Relaxed structures from a DFT study of these cases:
- rutile TiO2 with 2 Zr for Ti in 8 formula units; one quasi-random cell, stress-free
- anatase TiO2 with 2 Zr for Ti in 8 formula units; one quasi-random cell, stress-free
- α-PbO2-type TiO2 with 2 Zr for Ti in 8 formula units; one quasi-random cell, stress-free
- brookite TiO2 with 2 Zr for Ti in 8 formula units; one quasi-random cell, stress-free
- baddeleyite-type TiO2 with 2 Zr for Ti in 8 formula units; one quasi-random cell, stress-free

They can include metastable forms, forms that only their symmetry keeps from distorting, and reference structures, such as a clean host or a free molecule. Many lattices were held, and may come from another functional. Learned potentials proposed many of the starting structures, and made any amorphous part.

A crystal, started in the rutile structure (16 O, 6 Ti and 2 Zr atoms), relaxed in PBEsol with the lattice free:
24
Lattice="4.6771 4.675 0.0014 4.6671 -4.6649 -0.0048 -4.6699 -0.009 -6.0327" pbc="T T T"
Ti 4.537 -0.063 -6.024
Zr 0.063 -0.027 -6.023
O -1.43 -1.432 -5.9
O 1.461 1.456 -5.919
Ti 2.35 -2.431 -4.557
O 3.777 0.911 -4.557
O 0.916 3.767 -4.551
Ti 2.243 2.427 -4.465
O 0.937 -0.935 -4.377
O -0.923 0.926 -4.41
O 1.412 -3.267 -3.11
O 3.286 -1.387 -3.14
Ti 4.594 0.068 -3.087
Ti -0.038 -0.113 -2.981
O 1.436 1.435 -2.999
O 3.252 3.249 -2.989
O 5.601 -0.934 -1.624
O 3.752 0.921 -1.604
O 3.796 -3.791 -1.478
Zr 2.376 -2.291 -1.53
O 0.871 -0.874 -1.472
Ti 2.23 2.284 -1.534
O 7.903 -1.412 -0.013
O 1.448 1.453 -0.014

A crystal, started in the rutile structure (16 O, 6 Ti and 2 Zr atoms), relaxed in r2SCAN+rVV10 with the lattice free:
24
Lattice="4.6696 4.6677 0.0014 4.6574 -4.6555 -0.0029 -4.6625 -0.0088 -6.0574" pbc="T T T"
Ti 4.547 -0.059 -6.044
Zr 0.046 -0.013 -6.046
O -1.432 -1.431 -5.924
O 1.456 1.453 -5.94
Ti 2.329 -2.405 -4.575
O 3.765 0.913 -4.573
O 0.916 3.758 -4.569
Ti 2.26 2.406 -4.482
O 0.935 -0.935 -4.399
O -0.926 0.928 -4.421
O 1.402 -3.264 -3.123
O 3.279 -1.382 -3.148
Ti 4.597 0.058 -3.103
Ti -0.037 -0.093 -2.993
O 1.429 1.43 -3.01
O 3.245 3.245 -3.002
O 5.59 -0.93 -1.624
O 3.741 0.924 -1.615
O 3.788 -3.787 -1.481
Zr 2.365 -2.293 -1.536
O 0.867 -0.872 -1.48
Ti 2.235 2.285 -1.541
O 7.891 -1.411 -0.011
O 1.444 1.446 -0.014

A crystal, started in the rutile structure (16 O, 6 Ti and 2 Zr atoms), relaxed in LDA with the lattice free:
24
Lattice="4.6286 4.6281 0.0013 4.6183 -4.6177 -0.0024 -4.6227 -0.0075 -5.9936" pbc="T T T"
Zr 0.038 -0.017 -5.984
Ti 4.539 -0.034 -5.972
O -1.423 -1.423 -5.858
O 1.437 1.438 -5.878
Ti 2.32 -2.352 -4.535
O 3.721 0.909 -4.525
O 0.904 3.725 -4.523
O 0.925 -0.931 -4.352
O -0.924 0.919 -4.374
Ti 2.259 2.354 -4.425
O 1.382 -3.239 -3.094
O 3.246 -1.373 -3.126
Ti 4.595 0.047 -3.066
Ti -0.042 -0.072 -2.959
O 1.408 1.409 -2.976
O 3.214 3.215 -2.965
O 5.535 -0.925 -1.619
O 3.698 0.914 -1.598
O 3.751 -3.753 -1.466
Zr 2.337 -2.273 -1.521
O 0.858 -0.862 -1.459
Ti 2.24 2.261 -1.515
O 7.817 -1.403 -0.017
O 1.413 1.426 -0.016

A crystal, started in the columbite structure (Ti3ZrO8), relaxed in PBEsol with the lattice free:
{"group": "Pc", "cell": {"a": 7.259, "b": 4.935, "c": 7.236, "beta": 99.51}, "sites": [["O", "2a", 0.0464, 0.1913, 0.6534], ["O", "2a", 0.1776, 0.3213, 0.0712], ["O", "2a", 0.3452, 0.1918, 0.4534], ["O", "2a", 0.4387, 0.3154, 0.8321], ["O", "2a", 0.5571, 0.1682, 0.177], ["O", "2a", 0.6704, 0.3372, 0.5567], ["O", "2a", 0.8219, 0.1614, 0.9433], ["O", "2a", 0.9332, 0.3526, 0.3197], ["Ti", "2a", 0.4114, 0.4933, 0.1032], ["Ti", "2a", 0.5874, 0.0066, 0.4142], ["Ti", "2a", 0.8984, 0.4959, 0.0778], ["Zr", "2a", 0.0937, 0.0105, 0.3965]]}

A crystal, started in the columbite structure (Ti3ZrO8), loosely relaxed in r2SCAN+rVV10 with the lattice free:
{"group": "Pc", "cell": {"a": 7.261, "b": 4.94, "c": 7.229, "beta": 99.38}, "sites": [["O", "2a", 0.0472, 0.1933, 0.6522], ["O", "2a", 0.1775, 0.3183, 0.073], ["O", "2a", 0.3457, 0.1941, 0.4532], ["O", "2a", 0.4372, 0.3138, 0.8328], ["O", "2a", 0.5577, 0.1683, 0.1772], ["O", "2a", 0.6704, 0.3373, 0.5579], ["O", "2a", 0.822, 0.161, 0.9424], ["O", "2a", 0.9322, 0.3527, 0.3193], ["Ti", "2a", 0.4108, 0.4925, 0.1043], ["Ti", "2a", 0.588, 0.0067, 0.4152], ["Ti", "2a", 0.898, 0.4959, 0.077], ["Zr", "2a", 0.0948, 0.0115, 0.3941]]}

A crystal, started in the columbite structure (Ti3ZrO8), loosely relaxed in LDA with the lattice free:
{"group": "Pc", "cell": {"a": 7.196, "b": 4.888, "c": 7.134, "beta": 98.67}, "sites": [["O", "2a", 0.0481, 0.1985, 0.6494], ["O", "2a", 0.1763, 0.3081, 0.0768], ["O", "2a", 0.3472, 0.1991, 0.4542], ["O", "2a", 0.4351, 0.3109, 0.8349], ["O", "2a", 0.5584, 0.1666, 0.1764], ["O", "2a", 0.6686, 0.3403, 0.5586], ["O", "2a", 0.8242, 0.1567, 0.9409], ["O", "2a", 0.931, 0.3541, 0.3196], ["Ti", "2a", 0.4091, 0.4885, 0.1068], ["Ti", "2a", 0.5891, 0.0072, 0.4184], ["Ti", "2a", 0.8972, 0.4938, 0.074], ["Zr", "2a", 0.0972, 0.016, 0.3886]]}

A crystal, started in the brookite structure (Ti3ZrO8), relaxed in PBEsol with the lattice free:
{"group": "Pc", "cell": {"a": 5.53, "b": 5.222, "c": 9.371, "beta": 90.36}, "sites": [["O", "2a", 0.115, 0.2579, 0.2337], ["O", "2a", 0.1471, 0.0605, 0.5075], ["O", "2a", 0.3556, 0.4192, 0.0068], ["O", "2a", 0.3994, 0.2105, 0.7281], ["O", "2a", 0.609, 0.2949, 0.2626], ["O", "2a", 0.6493, 0.0625, 0.9896], ["O", "2a", 0.8409, 0.4273, 0.4804], ["O", "2a", 0.8777, 0.2104, 0.7773], ["Ti", "2a", 0.419, 0.1086, 0.1262], ["Ti", "2a", 0.5989, 0.3882, 0.8707], ["Ti", "2a", 0.909, 0.1121, 0.3728], ["Zr", "2a", 0.0965, 0.3949, 0.6347]]}

A crystal, started in the brookite structure (Ti3ZrO8), loosely relaxed in r2SCAN+rVV10 with the lattice free:
{"group": "Pc", "cell": {"a": 5.532, "b": 5.228, "c": 9.377, "beta": 90.32}, "sites": [["O", "2a", 0.1169, 0.2577, 0.2343], ["O", "2a", 0.1476, 0.0609, 0.5073], ["O", "2a", 0.3548, 0.4187, 0.0062], ["O", "2a", 0.3987, 0.2104, 0.7284], ["O", "2a", 0.6111, 0.2947, 0.262], ["O", "2a", 0.65, 0.0632, 0.99], ["O", "2a", 0.8398, 0.4271, 0.4802], ["O", "2a", 0.8767, 0.2097, 0.7767], ["Ti", "2a", 0.4191, 0.1079, 0.1267], ["Ti", "2a", 0.5983, 0.3881, 0.8709], ["Ti", "2a", 0.9089, 0.1112, 0.3727], ["Zr", "2a", 0.0954, 0.3957, 0.6346]]}

A crystal, started in the brookite structure (Ti3ZrO8), loosely relaxed in LDA with the lattice free:
{"group": "Pc", "cell": {"a": 5.48, "b": 5.182, "c": 9.305, "beta": 90.45}, "sites": [["O", "2a", 0.1173, 0.256, 0.2342], ["O", "2a", 0.147, 0.0602, 0.5082], ["O", "2a", 0.3551, 0.4191, 0.0067], ["O", "2a", 0.4004, 0.2112, 0.7281], ["O", "2a", 0.6112, 0.294, 0.2623], ["O", "2a", 0.6491, 0.0617, 0.9889], ["O", "2a", 0.8405, 0.4283, 0.4805], ["O", "2a", 0.8778, 0.2104, 0.7774], ["Ti", "2a", 0.4171, 0.1074, 0.1257], ["Ti", "2a", 0.599, 0.3882, 0.8707], ["Ti", "2a", 0.9065, 0.1123, 0.3723], ["Zr", "2a", 0.0964, 0.3958, 0.6351]]}

A crystal, started in the baddeleyite structure (16 O, 6 Ti and 2 Zr atoms), relaxed in PBEsol with the lattice free:
24
Lattice="-0.8517 0.0013 5.0134 4.88 4.9667 -0.0065 -4.8675 4.9543 0.0111" pbc="T T T"
O 2.748 6.215 0.193
O -2.232 6.264 0.173
O -0.427 9.015 0.752
O -0.395 4.025 0.852
Ti -3.719 5.213 1.064
Ti 1.204 5.213 1.093
Ti -1.621 7.722 1.417
Ti -1.535 2.71 1.454
O 0.016 1.557 1.737
O 0.011 6.519 1.698
O 1.761 3.747 2.319
O -3.071 3.761 2.339
O 2.315 6.075 2.635
O -2.647 6.22 2.622
O -0.923 8.301 3.228
O -0.866 3.188 3.285
Ti 0.717 2.193 3.561
Zr 0.815 7.195 3.575
Ti 2.856 4.659 3.934
Zr -2.031 4.744 3.973
O -0.362 0.781 4.245
O -0.322 5.727 4.313
O 1.382 3.661 4.828
O -3.528 3.68 4.969

A crystal, started in the baddeleyite structure (16 O, 6 Ti and 2 Zr atoms), loosely relaxed in r2SCAN+rVV10 with the lattice free:
24
Lattice="-0.8371 0.0039 5.0314 4.8856 4.9664 0.0112 -4.8723 4.9532 -0.0014" pbc="T T T"
O 2.748 6.216 0.215
O -2.236 6.262 0.181
O -0.423 9.002 0.748
O -0.394 4.012 0.847
Ti -3.723 5.202 1.057
Ti 1.204 5.206 1.106
Ti -1.621 7.713 1.421
Ti -1.527 2.7 1.458
O 0.014 6.507 1.723
O 0.023 1.544 1.752
O 1.769 3.744 2.32
O -3.061 3.763 2.335
O -2.642 6.228 2.64
O 2.323 6.078 2.667
O -0.915 8.314 3.231
O -0.852 3.195 3.288
Ti 0.729 2.205 3.578
Zr 0.821 7.205 3.6
Ti 2.88 4.67 3.963
Zr -2.014 4.751 3.982
O -0.348 0.792 4.269
O -0.311 5.739 4.347
O 1.403 3.666 4.841
O -3.515 3.686 4.973

A crystal, started in the baddeleyite structure (16 O, 6 Ti and 2 Zr atoms), loosely relaxed in LDA with the lattice free:
24
Lattice="-0.8418 -0.0003 4.9548 4.8316 4.9326 -0.0066 -4.8208 4.9218 0.0077" pbc="T T T"
O -2.205 6.232 0.147
O 2.743 6.17 0.166
O -0.433 8.979 0.763
O -0.402 4.024 0.867
Ti -3.682 5.176 1.043
Ti 1.2 5.161 1.073
Ti -1.527 2.684 1.437
Ti -1.608 7.663 1.408
O 0.02 6.499 1.643
O 0.028 1.573 1.699
O -3.051 3.74 2.316
O 1.724 3.72 2.33
O 2.304 6.031 2.575
O -2.61 6.177 2.566
O -0.931 8.221 3.212
O -0.877 3.139 3.269
Ti 0.72 2.19 3.516
Zr 0.81 7.148 3.522
Ti 2.821 4.638 3.899
Zr -2.015 4.715 3.925
O -0.347 0.754 4.173
O -0.291 5.651 4.231
O 1.351 3.639 4.809
O -3.5 3.649 4.924
